Relaxed surfaces of Na2SbBiSe4 (C2)

Miller indices refer to the conventional cell with roughly a = 8.4 Å, b = 8.6 Å, c = 7.2 Å, beta = 123.8°. A slab's termination, or an adsorbate's site, needn't be the most stable one. Unless it was free, the lattice is the bulk crystal's, which may come from another functional.

A (110) slab (3 Bi, 6 Na, 3 Sb and 12 Se atoms), relaxed in r2SCAN with the first 8 atoms held:
24
Lattice="6.0127 0 0 -2.8245 6.695 0 0 0 29.6688" pbc="T T F"
Na 3.786 3.004 12.836
Se 0.758 3.066 12.958
Se -1.886 5.797 14.134
Sb 0.711 5.65 14.307
Bi 0.918 1.794 15.373
Se 3.642 1.604 15.521
Se 0.878 4.478 16.629
Na 3.868 4.445 16.833
Se 0.915 5.687 7.526
Na -2.08 5.703 7.644
Se 1.122 1.744 8.591
Sb 3.682 1.455 8.822
Bi 1.093 4.359 9.894
Se 3.772 4.254 10.141
Se 3.83 0.39 11.179
Na 0.811 0.34 11.338
Na 3.662 0.382 18.249
Se 0.635 0.455 18.441
Se 3.997 3.198 19.572
Sb 0.561 3.097 19.827
Bi -2.052 5.958 20.812
Se 0.64 5.655 21.082
Na 3.704 1.711 22.028
Se 0.704 1.876 22.13

A (100) slab (3 Bi, 6 Na, 3 Sb and 12 Se atoms), relaxed in r2SCAN:
24
Lattice="7.2664 0 0 0 8.5888 0 0 0 25.1261" pbc="T T F"
Se 4.798 3.37 7.414
Se 1.082 5.208 7.425
Sb 7.047 3.514 8.872
Bi 3.442 5.075 9.027
Na 3.734 1.364 9.296
Na 0.119 7.252 9.297
Se 6.1 5.11 10.664
Se 2.448 3.389 10.828
Se 6.094 0.783 10.938
Se 2.545 7.752 10.894
Bi 1.296 0.96 12.563
Na 4.929 3.184 12.563
Na 1.296 5.439 12.563
Sb 4.929 7.692 12.563
Se 3.764 0.783 14.188
Se 0.047 7.752 14.232
Se 0.144 3.389 14.298
Se 3.759 5.11 14.462
Na 6.125 1.364 15.83
Na 2.473 7.252 15.829
Bi 6.416 5.075 16.099
Sb 2.811 3.514 16.254
Se 5.061 3.37 17.712
Se 1.511 5.208 17.702

A (001) slab (3 Bi, 6 Na, 3 Sb and 12 Se atoms), relaxed in r2SCAN with the first 8 atoms held:
24
Lattice="6.0127 0 0 -0.1215 6.0115 0 0 0 30.0934" pbc="T T F"
Se 2.309 3.689 13.453
Bi 2.149 0.962 13.561
Na 5.294 3.772 13.561
Se 5.438 0.746 13.669
Se 2.128 0.921 16.524
Sb 5.544 0.701 16.582
Na 2.266 3.914 16.582
Se 5.256 4.112 16.64
Se 5.094 0.544 7.378
Na 2.081 0.607 7.553
Bi 4.87 3.97 7.642
Se 2.092 3.582 7.686
Na 5.154 0.765 10.416
Se 4.915 3.777 10.407
Sb 2.254 3.519 10.467
Se 2.134 0.94 10.599
Se 5.424 0.838 19.485
Na 2.402 0.941 19.705
Bi 5.372 4.16 19.676
Se 2.179 3.937 19.785
Sb 2.472 3.685 22.447
Se 5.089 4.06 22.499
Na 5.384 1.046 22.599
Se 2.378 1.201 22.693

A (221) slab (5 Bi, 10 Na, 5 Sb and 20 Se atoms), relaxed in r2SCAN with the first 16 atoms held:
40
Lattice="6.0127 0 0 0.4853 16.8741 0 0 0 25.5524" pbc="T T F"
Se 3.824 0.644 11.502
Bi 1.04 4.847 11.602
Na 0.801 0.548 11.684
Se 3.763 4.619 11.681
Se 4.248 9.035 11.716
Na 1.083 13.147 11.742
Sb 0.832 8.84 11.832
Se 4.068 13.167 11.876
Se 0.999 6.984 13.654
Na 3.989 6.887 13.837
Se 0.939 10.958 13.833
Bi 4.228 11.186 13.754
Na 3.786 2.613 13.894
Se 1.424 15.375 13.868
Se 0.758 2.632 14.029
Sb 4.02 15.18 13.985
Se 4.427 13.281 7.435
Se 3.642 0.494 7.547
Na 0.643 0.588 7.606
Sb 0.994 13.022 7.772
Bi 4.132 15.342 9.316
Se 1.135 11.13 9.407
Se 1.302 15.119 9.422
Se 1.058 2.715 9.548
Sb 3.626 2.43 9.641
Na 4.133 11.192 9.596
Na 3.909 6.81 9.822
Se 0.895 6.853 9.791
Na 1.143 13.177 15.709
Se 4.155 13.322 15.798
Bi 0.925 0.724 15.869
Na 1.016 8.84 15.944
Se 3.606 0.407 16.038
Se 4.081 4.915 16.15
Se 4.012 9.041 16.212
Sb 0.759 4.708 16.328
Na 3.847 2.579 17.931
Bi 4.152 7.07 17.877
Se 0.846 2.782 18.044
Se 0.882 6.716 18.164
